Monoclinic V9Mo from first principles

The starting structure is a guess, made by putting other elements into another crystal's structure, and relaxing or resizing it with learned potentials.

r2SCAN: meta-GGA DFT (our DFT code), gave the structure
HSE06: hybrid DFT (our DFT code), relaxed for itself
PBEsol: plane-wave DFT (our DFT code), relaxed for itself
MACE-MPA-0: machine-learned potential, relaxed for itself

Computing times, on virtual CPUs of a shared AMD EPYC server
Method | k-points | One run
r2SCAN (our DFT code) | 9×9×7 | 95 s on 2 CPUs
r2SCAN (VASP) | 9×9×7 | not given
PBEsol (our DFT code) | 9×9×7 | 1.7 min on 1 CPU
r2SCAN+SOC (our DFT code) | 9×9×7 | 2.8 min on 4 CPUs
TM (VASP) | 9×9×7 | not given
HSE06 (our DFT code) | 9×9×7 | 83 s on 12 CPUs
MACE-MPA-0 | n/a | under 1 s on 1 CPU
One run is the wall time to compute the 10-atom cell from scratch, at fixed geometry with those k-points, plus any analysis of its bands, orbitals and charges, which differs between methods.

HSE06 tends to make a metal's bands too wide and its moments too large, so a GGA is often nearer to measurement. The density of states is a broadened average over interpolated bands, and can be 20% or more from the value at the Fermi level itself.

Monoclinic, C2/m (No. 12), with a = 12.370 Å, b = 4.243 Å, c = 5.182 Å, β = 97.9°
V 2a (0, 0, 0), 4i (0.2019, 0, 0.400), 4i (0.7978, 0, 0.096), 4i (0.6026, 0, 0.191), 4i (0.3993, 0, 0.301)
Mo 2c (0, 0, 1/2)

Formation energy (eV/atom): r2SCAN gives −0.037, HSE06 gives −0.039, PBEsol gives −0.036, MACE-MPA-0 gives −0.035
Volume per atom (Å³): r2SCAN gives 13.47, HSE06 gives 13.26, PBEsol gives 13.16, MACE-MPA-0 gives 13.54
Bulk modulus (GPa): MACE-MPA-0 gives 192
Density of states within 0.4 eV of E_F (states/eV per atom): r2SCAN gives 1.43, HSE06 gives 1.06, PBEsol gives 1.46

It has no band gap in r2SCAN, and the states at the Fermi level are mainly V d. It has none in HSE06 either.

At 0 K, MACE-MPA-0 finds no imaginary vibration in a supercell of 80 atoms.